Relaxed surfaces of NbAlPt (F-43m)

Miller indices refer to the conventional cell with roughly a = 6.0 Å. A slab's termination, or an adsorbate's site, needn't be the most stable one. Unless it was free, the lattice is the bulk crystal's, which may come from another functional.

A (111) slab (4 Al, 4 Nb and 4 Pt atoms), relaxed in r2SCAN with the first 6 atoms held:
12
Lattice="4.2741 0 0 -2.1371 3.7015 0 0 0 26.9944" pbc="T T F"
Al 2.137 1.234 10.88
Pt 0 0 11.752
Nb 0 2.468 12.625
Al 0 0 14.37
Pt 0 2.468 15.242
Nb 2.137 1.234 16.115
Al 0 2.468 7.671
Pt 2.137 1.234 8.339
Nb 0 0 9.091
Al 0 2.468 17.88
Pt 2.137 1.234 18.747
Nb 0 0 19.518

A (110) slab (7 Al, 7 Nb and 7 Pt atoms), relaxed in r2SCAN:
21
Lattice="4.2741 0 0 0 6.0445 0 0 0 27.6024" pbc="T T F"
Nb 0 0.017 7.403
Pt 2.137 1.444 7.534
Al 0 2.849 7.503
Al 2.137 0.01 9.544
Nb 2.137 3.066 9.525
Pt 0 4.567 9.516
Nb 0 0.031 11.661
Pt 2.137 1.539 11.671
Al 0 3.049 11.667
Al 2.137 0.032 13.801
Nb 2.137 3.056 13.801
Pt 0 4.567 13.801
Nb 0 0.031 15.941
Pt 2.137 1.539 15.932
Al 0 3.049 15.936
Al 2.137 0.01 18.058
Nb 2.137 3.066 18.077
Pt 0 4.567 18.087
Pt 2.137 1.444 20.068
Al 0 2.849 20.1
Nb 0 0.017 20.2

A (100) slab (10 Al, 10 Nb and 10 Pt atoms), relaxed in r2SCAN with the first 12 atoms held:
30
Lattice="6.0445 0 0 0 6.0445 0 0 0 28.3802" pbc="T T F"
Al 0 0 11.923
Nb 3.022 0 11.923
Nb 0 3.022 11.923
Al 3.022 3.022 11.923
Pt 4.533 1.511 13.435
Pt 1.511 4.533 13.435
Nb 0 0 14.946
Al 3.022 0 14.946
Al 0 3.022 14.946
Nb 3.022 3.022 14.946
Pt 1.511 1.511 16.457
Pt 4.533 4.533 16.457
Pt 4.533 1.511 7.577
Pt 1.511 4.533 7.577
Al 3.022 0 8.848
Al 0 3.022 8.848
Nb 0 0 8.945
Nb 3.022 3.022 8.945
Pt 1.511 1.511 10.425
Pt 4.533 4.533 10.425
Nb 2.98 0.042 17.992
Nb 0.042 2.98 17.992
Al 3.053 3.053 17.961
Al 6.014 6.014 17.961
Pt 4.533 1.511 19.475
Pt 1.511 4.533 19.475
Nb 0.563 0.563 20.773
Nb 2.459 2.459 20.773
Al 5.612 3.454 20.89
Al 3.454 5.612 20.89

A (331) slab (10 Al, 10 Nb and 10 Pt atoms), relaxed in r2SCAN with the first 12 atoms held:
30
Lattice="4.2741 0 0 2.1371 9.3153 0 0 0 27.9538" pbc="T T F"
Al 4.274 3.922 11.55
Pt 2.137 2.451 11.897
Nb 4.274 0.981 12.243
Al 2.137 7.354 12.937
Pt 4.274 5.883 13.284
Nb 2.137 4.412 13.63
Al 2.137 1.471 14.324
Pt 0 0 14.67
Nb 4.274 7.844 15.017
Al 4.274 4.903 15.71
Pt 2.137 3.432 16.057
Nb 4.274 1.961 16.404
Al 4.274 2.728 7.656
Pt 2.137 1.353 7.907
Nb 2.137 9.279 8.073
Al 2.137 6.237 8.939
Pt 4.274 4.861 9.191
Nb 2.137 3.41 9.435
Al 2.137 0.461 10.202
Pt 2.137 8.334 10.502
Nb 4.274 6.876 10.837
Al 2.137 8.353 17.114
Pt 4.274 6.894 17.448
Nb 2.137 5.415 17.766
Al 2.137 2.388 18.483
Pt 4.274 0.952 18.846
Nb 4.274 8.811 19.151
Al 4.274 5.732 19.834
Pt 2.137 4.301 20.062
Nb 4.274 2.96 20.491
